Relaxed structures: P63/mmc Be(0001) on P63/mmc Al5C3N(0001)

19 cells of Be(0001) on 9 of Al5C3N(0001), with [7-810] along [11-20]; the film is strained by +1.1% and +1.1% in the plane and +0.1% along its normal. The learned potential PET-MAD placed the film on the substrate, for up to three pairs of terminations. DFT then relaxed up to 6 Å on each side of the interface, with the rest of the substrate held and the rest of the film rigid, and the same atoms of each slab alone.

The interface (Al90Be114C54N18), relaxed in r2SCAN+rVV10:
276
Lattice="9.9668 0 0 -4.9834 8.6315 0 0 0 44.8" pbc="T T F"
N -1.659 2.874 7.196
N 1.663 2.874 7.196
N 4.986 2.874 7.196
N -3.32 5.751 7.196
N 0.002 5.751 7.196
N 3.325 5.751 7.196
N -4.981 8.628 7.196
N -1.659 8.628 7.196
N 1.663 8.628 7.196
Al 1.663 0.956 7.335
Al 4.985 0.956 7.335
Al 8.307 0.956 7.335
Al 0.002 3.833 7.335
Al 3.324 3.833 7.335
Al 6.646 3.833 7.335
Al -1.66 6.71 7.335
Al 1.663 6.71 7.335
Al 4.985 6.71 7.335
Al -1.66 2.873 9.226
Al 1.662 2.873 9.226
Al 4.985 2.873 9.226
Al -3.321 5.75 9.226
Al 0.001 5.75 9.226
Al 3.324 5.75 9.226
Al -4.982 8.628 9.226
Al -1.66 8.628 9.226
Al 1.663 8.628 9.226
C 1.663 0.955 9.547
C 4.985 0.955 9.547
C 8.308 0.955 9.547
C 0.002 3.833 9.547
C 3.324 3.833 9.547
C 6.647 3.833 9.547
C -1.659 6.71 9.547
C 1.663 6.71 9.547
C 4.986 6.71 9.547
Al 1.661 0.959 11.458
Al 4.984 0.959 11.458
Al 8.306 0.959 11.458
Al 0 3.836 11.458
Al 3.322 3.836 11.458
Al 6.645 3.836 11.458
Al -1.661 6.714 11.458
Al 1.661 6.714 11.458
Al 4.984 6.714 11.458
C 0 0 12.448
C 3.322 0 12.448
C 6.644 0 12.448
C -1.661 2.877 12.448
C 1.661 2.877 12.448
C 4.983 2.877 12.448
C -3.322 5.754 12.448
C 0 5.754 12.448
C 3.322 5.754 12.448
Al 0 1.918 13.44
Al 3.322 1.918 13.44
Al 6.645 1.918 13.44
Al -1.661 4.795 13.44
Al 1.661 4.795 13.44
Al 4.983 4.795 13.44
Al -3.322 7.672 13.44
Al 0 7.672 13.44
Al 3.322 7.672 13.44
C 0 1.918 15.355
C 3.322 1.918 15.355
C 6.645 1.918 15.355
C -1.661 4.795 15.355
C 1.661 4.795 15.355
C 4.983 4.795 15.355
C -3.322 7.672 15.355
C 0 7.672 15.355
C 3.322 7.672 15.355
Al 0 0 15.647
Al 3.322 0 15.647
Al 6.644 0 15.647
Al -1.661 2.877 15.647
Al 1.661 2.877 15.647
Al 4.983 2.877 15.647
Al -3.322 5.754 15.647
Al 0 5.754 15.647
Al 3.322 5.754 15.647
N 0 0 17.638
N 3.322 0 17.638
N 6.644 0 17.638
Al 0 1.918 17.638
Al 3.322 1.918 17.638
Al 6.645 1.918 17.638
N -1.661 2.877 17.638
N 1.661 2.877 17.638
N 4.983 2.877 17.638
Al -1.661 4.795 17.638
Al 1.661 4.795 17.638
Al 4.983 4.795 17.638
N -3.322 5.754 17.638
N 0 5.754 17.638
N 3.322 5.754 17.638
Al -3.322 7.672 17.638
Al 0 7.672 17.638
Al 3.322 7.672 17.638
Al 0 0 19.628
Al 3.322 0 19.628
Al 6.644 0 19.628
Al -1.661 2.877 19.628
Al 1.661 2.877 19.628
Al 4.983 2.877 19.628
Al -3.322 5.754 19.628
Al 0 5.754 19.628
Al 3.322 5.754 19.628
C 0 1.918 19.92
C 3.322 1.918 19.92
C 6.645 1.918 19.92
C -1.661 4.795 19.92
C 1.661 4.795 19.92
C 4.983 4.795 19.92
C -3.322 7.672 19.92
C 0 7.672 19.92
C 3.322 7.672 19.92
Al 0.005 1.919 21.83
Al -1.678 4.79 21.83
Al 1.674 4.785 21.83
Al -3.325 7.667 21.831
Al 0.001 7.69 21.83
Al 3.317 7.678 21.831
Al 3.339 1.923 21.851
Al 6.633 1.93 21.852
Al 4.979 4.782 21.852
C 0 0.001 22.785
C 3.343 0.009 22.827
C 6.637 0.01 22.832
C 1.673 2.88 22.828
C 8.286 2.89 22.828
C 3.319 5.734 22.831
C 6.638 5.745 22.833
C -0.001 5.755 22.789
C 4.983 2.878 22.928
Al 1.669 0.945 23.789
Al 8.318 0.971 23.795
Al -0.011 3.852 23.792
Al -1.643 6.713 23.796
Al 1.648 6.699 23.796
Al 4.966 6.722 23.796
Al 5 0.939 23.904
Al 3.298 3.834 23.902
Al 6.653 3.859 23.904
C 1.665 0.937 25.692
C 8.331 0.971 25.701
C -0.021 3.847 25.695
C -1.642 6.721 25.702
C 1.655 6.691 25.702
C 4.96 6.732 25.704
C 5.024 0.927 25.877
C 3.275 3.821 25.877
C 6.65 3.885 25.879
Al 0.007 0.007 26.063
Al 1.557 2.819 26.087
Al -1.615 2.851 26.139
Al -0.002 5.749 26.101
Al 3.32 5.81 26.134
Al -3.325 5.875 26.098
Al -1.706 8.604 26.136
Al 1.768 8.571 26.099
Al 4.981 2.876 26.211
Be 5.119 0.786 27.696
Be 3.098 3.799 27.697
Be 6.722 4.045 27.697
Be 1.302 0.18 28.496
Be 9.153 1.048 28.468
Be 0.547 6.949 28.547
Be 4.479 7.405 28.465
Be 3.15 1.521 28.62
Be 7.068 1.969 28.624
Be -1.075 3.307 28.649
Be 0.743 4.684 28.555
Be 4.722 5.139 28.625
Be -1.31 5.648 28.551
Be 1.079 2.481 28.67
Be 4.974 2.884 28.719
Be 2.653 6.068 28.651
Be -3.386 6.456 28.679
Be -1.598 7.911 28.653
Be 2.281 8.342 28.683
Be 2.633 0.325 30.43
Be 0.517 1.232 30.394
Be 4.441 1.667 30.427
Be 8.37 2.116 30.429
Be 2.386 2.564 30.448
Be 6.316 3.015 30.419
Be 0.279 3.494 30.393
Be 4.219 3.953 30.426
Be -1.833 4.416 30.397
Be 2.093 4.833 30.393
Be 3.946 6.19 30.427
Be -2.086 6.654 30.398
Be 1.823 7.119 30.398
Be -4.179 7.568 30.398
Be -0.234 8.031 30.395
Be 3.668 8.464 30.387
Be 6.562 0.786 30.463
Be 6.016 5.285 30.457
Be 0.002 5.756 30.458
Be 1.32 0.157 32.208
Be 5.249 0.608 32.188
Be 9.172 1.051 32.198
Be 3.15 1.504 32.247
Be 7.093 1.96 32.248
Be 1.049 2.414 32.239
Be -1.033 3.335 32.236
Be 2.903 3.787 32.185
Be 6.829 4.226 32.187
Be 0.789 4.684 32.227
Be 4.726 5.149 32.248
Be -1.307 5.606 32.227
Be 2.613 6.061 32.233
Be -3.408 6.516 32.243
Be 0.536 6.959 32.224
Be 4.474 7.409 32.2
Be -1.565 7.859 32.235
Be 2.372 8.324 32.248
Be 4.991 2.876 32.262
Be 2.631 0.301 34.025
Be 6.566 0.755 34.025
Be 0.533 1.209 34.025
Be 4.467 1.663 34.025
Be 8.402 2.118 34.025
Be 2.369 2.572 34.025
Be 6.303 3.026 34.025
Be 0.271 3.481 34.025
Be 4.205 3.935 34.025
Be -1.827 4.389 34.025
Be 2.107 4.844 34.025
Be 6.041 5.298 34.025
Be 0.009 5.752 34.025
Be 3.943 6.206 34.025
Be -2.09 6.661 34.025
Be 1.845 7.115 34.025
Be -4.188 7.569 34.025
Be -0.254 8.024 34.025
Be 3.681 8.478 34.025
Be 1.32 0.148 35.81
Be 5.254 0.603 35.81
Be 9.188 1.057 35.81
Be 3.156 1.511 35.81
Be 7.09 1.966 35.81
Be 1.057 2.42 35.81
Be 4.992 2.874 35.81
Be -1.041 3.329 35.81
Be 2.893 3.783 35.81
Be 6.828 4.237 35.81
Be 0.795 4.691 35.81
Be 4.729 5.146 35.81
Be -1.303 5.6 35.81
Be 2.631 6.054 35.81
Be -3.401 6.508 35.81
Be 0.533 6.963 35.81
Be 4.467 7.417 35.81
Be -1.565 7.871 35.81
Be 2.369 8.326 35.81
Be 2.633 0.3 37.634
Be 6.567 0.754 37.634
Be 0.535 1.208 37.634
Be 4.469 1.663 37.634
Be 8.403 2.117 37.634
Be 2.371 2.571 37.634
Be 6.305 3.025 37.634
Be 0.273 3.48 37.634
Be 4.207 3.934 37.634
Be -1.826 4.388 37.634
Be 2.109 4.843 37.634
Be 6.043 5.297 37.634
Be 0.01 5.751 37.634
Be 3.945 6.205 37.634
Be -2.088 6.66 37.634
Be 1.846 7.114 37.634
Be -4.186 7.568 37.634
Be -0.252 8.023 37.634
Be 3.682 8.477 37.634

The strained slab of P63/mmc Be(0001) alone (Be114), relaxed in r2SCAN+rVV10:
114
Lattice="9.9668 0 0 -4.9834 8.6315 0 0 0 22.4" pbc="T T F"
Be 1.307 0.157 6.667
Be 5.241 0.611 6.667
Be 9.176 1.065 6.667
Be 3.143 1.52 6.667
Be 7.077 1.974 6.667
Be 1.045 2.428 6.667
Be 4.979 2.882 6.667
Be -1.053 3.337 6.667
Be 2.881 3.791 6.667
Be 6.815 4.245 6.667
Be 0.783 4.699 6.667
Be 4.717 5.154 6.667
Be -1.316 5.608 6.667
Be 2.619 6.062 6.667
Be -3.414 6.517 6.667
Be 0.52 6.971 6.667
Be 4.455 7.425 6.667
Be -1.578 7.88 6.667
Be 2.356 8.334 6.667
Be 2.622 0.308 8.497
Be 6.556 0.762 8.498
Be 0.523 1.217 8.497
Be 4.457 1.671 8.497
Be 8.392 2.126 8.498
Be 2.359 2.58 8.497
Be 6.293 3.034 8.497
Be 0.261 3.488 8.498
Be 4.195 3.943 8.497
Be -1.837 4.397 8.497
Be 2.097 4.851 8.497
Be 6.031 5.306 8.497
Be -0.001 5.76 8.497
Be 3.933 6.214 8.498
Be -2.099 6.668 8.497
Be 1.835 7.123 8.498
Be -4.198 7.577 8.498
Be -0.263 8.031 8.497
Be 3.671 8.486 8.498
Be 1.308 0.142 10.293
Be 5.243 0.597 10.293
Be 9.177 1.051 10.293
Be 3.144 1.505 10.293
Be 7.079 1.959 10.293
Be 1.046 2.414 10.293
Be 4.98 2.868 10.293
Be -1.052 3.322 10.293
Be 2.882 3.777 10.293
Be 6.816 4.231 10.293
Be 0.784 4.685 10.293
Be 4.718 5.139 10.293
Be -1.314 5.594 10.293
Be 2.62 6.048 10.293
Be -3.413 6.502 10.293
Be 0.522 6.957 10.293
Be 4.456 7.411 10.293
Be -1.577 7.865 10.293
Be 2.358 8.319 10.293
Be 2.624 0.301 12.089
Be 6.558 0.756 12.089
Be 0.526 1.21 12.089
Be 4.46 1.664 12.089
Be 8.394 2.118 12.089
Be 2.362 2.573 12.089
Be 6.296 3.027 12.089
Be 0.263 3.481 12.089
Be 4.197 3.936 12.089
Be -1.835 4.39 12.089
Be 2.099 4.844 12.089
Be 6.034 5.298 12.089
Be 0.001 5.753 12.089
Be 3.935 6.207 12.089
Be -2.097 6.661 12.089
Be 1.837 7.116 12.089
Be -4.196 7.57 12.089
Be -0.261 8.024 12.089
Be 3.673 8.479 12.089
Be 1.312 0.149 13.874
Be 5.246 0.603 13.874
Be 9.181 1.058 13.874
Be 3.148 1.512 13.874
Be 7.082 1.966 13.874
Be 1.05 2.421 13.874
Be 4.984 2.875 13.874
Be -1.048 3.329 13.874
Be 2.886 3.783 13.874
Be 6.82 4.238 13.874
Be 0.788 4.692 13.874
Be 4.722 5.146 13.874
Be -1.311 5.601 13.874
Be 2.623 6.055 13.874
Be -3.409 6.509 13.874
Be 0.525 6.963 13.874
Be 4.459 7.418 13.874
Be -1.573 7.872 13.874
Be 2.361 8.326 13.874
Be 2.626 0.3 15.698
Be 6.56 0.754 15.698
Be 0.527 1.209 15.698
Be 4.461 1.663 15.698
Be 8.396 2.117 15.698
Be 2.363 2.572 15.698
Be 6.297 3.026 15.698
Be 0.265 3.48 15.698
Be 4.199 3.934 15.698
Be -1.833 4.389 15.698
Be 2.101 4.843 15.698
Be 6.035 5.297 15.698
Be 0.003 5.752 15.698
Be 3.937 6.206 15.698
Be -2.096 6.66 15.698
Be 1.839 7.114 15.698
Be -4.194 7.569 15.698
Be -0.26 8.023 15.698
Be 3.675 8.477 15.698

The interface (Al90Be114C54N18), relaxed in r2SCAN+rVV10:
276
Lattice="9.9668 0 0 -4.9834 8.6315 0 0 0 44.8" pbc="T T F"
Al 1.661 2.876 7.137
Al 4.983 2.876 7.137
Al 8.305 2.876 7.137
Al -0.001 5.753 7.137
Al 3.322 5.753 7.137
Al 6.644 5.753 7.137
Al -1.662 8.63 7.137
Al 1.661 8.63 7.137
Al 4.983 8.63 7.137
C 0 1.917 7.381
C 3.322 1.917 7.381
C 6.644 1.917 7.381
C -1.662 4.794 7.381
C 1.661 4.794 7.381
C 4.983 4.794 7.381
C -3.323 7.671 7.381
C 0 7.671 7.381
C 3.322 7.671 7.381
Al 0.004 1.916 9.322
Al 3.326 1.916 9.322
Al 6.648 1.916 9.322
Al -1.658 4.793 9.322
Al 1.665 4.793 9.322
Al 4.987 4.793 9.322
Al -3.319 7.67 9.322
Al 0.004 7.67 9.322
Al 3.326 7.67 9.322
C -1.66 2.875 10.329
C 1.662 2.875 10.329
C 4.984 2.875 10.329
C -3.321 5.753 10.329
C 0.001 5.753 10.329
C 3.323 5.753 10.329
C -4.983 8.63 10.329
C -1.66 8.63 10.329
C 1.662 8.63 10.329
Al 1.661 0.958 11.314
Al 4.984 0.958 11.314
Al 8.306 0.958 11.314
Al 0 3.835 11.314
Al 3.323 3.835 11.314
Al 6.645 3.835 11.314
Al -1.661 6.712 11.314
Al 1.662 6.712 11.314
Al 4.984 6.712 11.314
C 1.661 0.959 13.228
C 4.983 0.959 13.228
C 8.306 0.959 13.228
C 0 3.836 13.228
C 3.322 3.836 13.228
C 6.645 3.836 13.228
C -1.661 6.713 13.228
C 1.661 6.713 13.228
C 4.983 6.713 13.228
Al 0 0 13.52
Al 3.322 0 13.52
Al 6.644 0 13.52
Al -1.661 2.877 13.52
Al 1.661 2.877 13.52
Al 4.983 2.877 13.52
Al -3.322 5.754 13.52
Al 0 5.754 13.52
Al 3.322 5.754 13.52
N 0 0 15.51
N 3.322 0 15.51
N 6.644 0 15.51
Al 1.661 0.959 15.51
Al 4.983 0.959 15.51
Al 8.306 0.959 15.51
N -1.661 2.877 15.51
N 1.661 2.877 15.51
N 4.983 2.877 15.51
Al 0 3.836 15.51
Al 3.322 3.836 15.51
Al 6.645 3.836 15.51
N -3.322 5.754 15.51
N 0 5.754 15.51
N 3.322 5.754 15.51
Al -1.661 6.713 15.51
Al 1.661 6.713 15.51
Al 4.983 6.713 15.51
Al 0 0 17.5
Al 3.322 0 17.5
Al 6.644 0 17.5
Al -1.661 2.877 17.5
Al 1.661 2.877 17.5
Al 4.983 2.877 17.5
Al -3.322 5.754 17.5
Al 0 5.754 17.5
Al 3.322 5.754 17.5
C 1.661 0.959 17.792
C 4.983 0.959 17.792
C 8.306 0.959 17.792
C 0 3.836 17.792
C 3.322 3.836 17.792
C 6.645 3.836 17.792
C -1.661 6.713 17.792
C 1.661 6.713 17.792
C 4.983 6.713 17.792
Al 1.661 0.959 19.708
Al 4.983 0.959 19.708
Al 8.306 0.959 19.708
Al 0 3.836 19.708
Al 3.322 3.836 19.708
Al 6.645 3.836 19.708
Al -1.661 6.713 19.708
Al 1.661 6.713 19.708
Al 4.983 6.713 19.708
C 0 0 20.699
C 3.322 0 20.699
C 6.644 0 20.699
C -1.661 2.877 20.699
C 1.661 2.877 20.699
C 4.983 2.877 20.699
C -3.322 5.754 20.699
C 0 5.754 20.699
C 3.322 5.754 20.699
Al 0 1.919 21.698
Al 3.323 1.917 21.676
Al 6.644 1.91 21.695
Al -1.661 4.796 21.672
Al 1.671 4.799 21.696
Al 4.986 4.795 21.698
Al -3.33 7.677 21.696
Al -0.002 7.672 21.697
Al 3.323 7.672 21.732
C -0.003 1.922 23.616
C 3.323 1.916 23.569
C 6.645 1.894 23.611
C -1.66 4.797 23.563
C 1.685 4.805 23.611
C 4.991 4.795 23.614
C -3.343 7.684 23.61
C -0.001 7.667 23.614
C 3.324 7.671 23.701
Al 0.007 0.017 23.942
Al 3.309 0.014 23.899
Al 1.683 2.877 23.898
Al 4.974 2.859 23.898
Al 8.291 2.89 23.893
Al 0.001 5.735 23.893
Al 3.339 5.738 23.941
Al -3.305 5.763 23.898
Al 1.643 8.626 23.936
Al -0.003 2 25.819
Al 5.058 4.754 25.833
Al -0.067 7.63 25.815
N 3.315 0.003 25.861
Al 3.324 1.915 25.884
Al 6.643 1.957 25.868
N 1.672 2.88 25.862
N 4.984 2.863 25.86
N 8.292 2.897 25.864
Al -1.657 4.798 25.867
Al 1.63 4.771 25.873
N -0.004 5.734 25.862
N -3.298 5.756 25.865
Al -3.284 7.653 25.894
Al 3.32 7.672 25.932
N 0.01 0.048 26.058
N 3.359 5.719 26.056
N 1.614 8.619 26.054
Be 0.084 0.236 27.825
Be 3.483 5.558 27.828
Be 1.404 8.587 27.825
Be 7.789 3.583 28.622
Be -0.37 4.967 28.634
Be -2.461 5.848 28.631
Be 4.074 0.857 28.672
Be 8.034 1.309 28.728
Be 2.01 1.794 28.672
Be 5.966 2.233 28.715
Be -0.072 2.636 28.737
Be 3.852 3.114 28.67
Be 1.724 4.069 28.72
Be 5.602 4.507 28.741
Be 1.485 6.316 28.724
Be 5.406 6.76 28.722
Be -0.588 7.268 28.727
Be -2.748 8.106 28.72
Be 3.314 7.682 28.775
Be 7.553 0.112 30.515
Be 1.499 0.574 30.5
Be 5.42 1.004 30.486
Be -0.622 1.453 30.529
Be 3.328 1.921 30.542
Be 7.267 2.353 30.518
Be 1.238 2.822 30.493
Be 5.15 3.286 30.494
Be -0.858 3.732 30.501
Be 3.085 4.198 30.486
Be 6.99 4.637 30.489
Be 0.98 5.119 30.519
Be 4.906 5.577 30.545
Be -1.14 6.03 30.496
Be 2.788 6.473 30.511
Be -3.254 6.92 30.523
Be 0.723 7.361 30.526
Be 4.651 7.811 30.503
Be -1.382 8.29 30.485
Be 0.185 0.392 32.278
Be 4.114 0.852 32.324
Be 8.049 1.315 32.341
Be 2.017 1.771 32.322
Be 5.938 2.227 32.323
Be -0.084 2.68 32.333
Be 3.859 3.125 32.321
Be 7.795 3.575 32.298
Be 1.76 4.026 32.325
Be 5.691 4.491 32.338
Be -0.342 4.955 32.303
Be 3.591 5.409 32.279
Be -2.454 5.851 32.301
Be 1.491 6.305 32.341
Be 5.433 6.759 32.34
Be -0.607 7.215 32.326
Be -2.694 8.13 32.331
Be 1.244 8.583 32.276
Be 3.334 7.675 32.352
Be 7.531 0.102 34.121
Be 1.499 0.556 34.121
Be 5.433 1.01 34.121
Be -0.599 1.465 34.121
Be 3.335 1.919 34.121
Be 7.269 2.373 34.121
Be 1.237 2.828 34.121
Be 5.171 3.282 34.121
Be -0.862 3.736 34.121
Be 3.072 4.19 34.121
Be 7.007 4.645 34.121
Be 0.974 5.099 34.121
Be 4.909 5.553 34.121
Be -1.124 6.008 34.121
Be 2.81 6.462 34.121
Be -3.222 6.916 34.121
Be 0.712 7.37 34.121
Be 4.646 7.825 34.121
Be -1.386 8.279 34.121
Be 0.187 0.404 35.906
Be 4.121 0.858 35.906
Be 8.056 1.312 35.906
Be 2.023 1.767 35.906
Be 5.957 2.221 35.906
Be -0.075 2.675 35.906
Be 3.859 3.13 35.906
Be 7.793 3.584 35.906
Be 1.761 4.038 35.906
Be 5.695 4.492 35.906
Be -0.338 4.947 35.906
Be 3.597 5.401 35.906
Be -2.436 5.855 35.906
Be 1.498 6.31 35.906
Be 5.433 6.764 35.906
Be -0.6 7.218 35.906
Be 3.335 7.673 35.906
Be -2.698 8.127 35.906
Be 1.236 8.581 35.906
Be 7.533 0.101 37.731
Be 1.5 0.555 37.731
Be 5.435 1.009 37.731
Be -0.598 1.464 37.731
Be 3.336 1.918 37.731
Be 7.271 2.372 37.731
Be 1.238 2.826 37.731
Be 5.173 3.281 37.731
Be -0.86 3.735 37.731
Be 3.074 4.189 37.731
Be 7.008 4.644 37.731
Be 0.976 5.098 37.731
Be 4.91 5.552 37.731
Be -1.122 6.006 37.731
Be 2.812 6.461 37.731
Be -3.221 6.915 37.731
Be 0.714 7.369 37.731
Be 4.648 7.824 37.731
Be -1.385 8.278 37.731
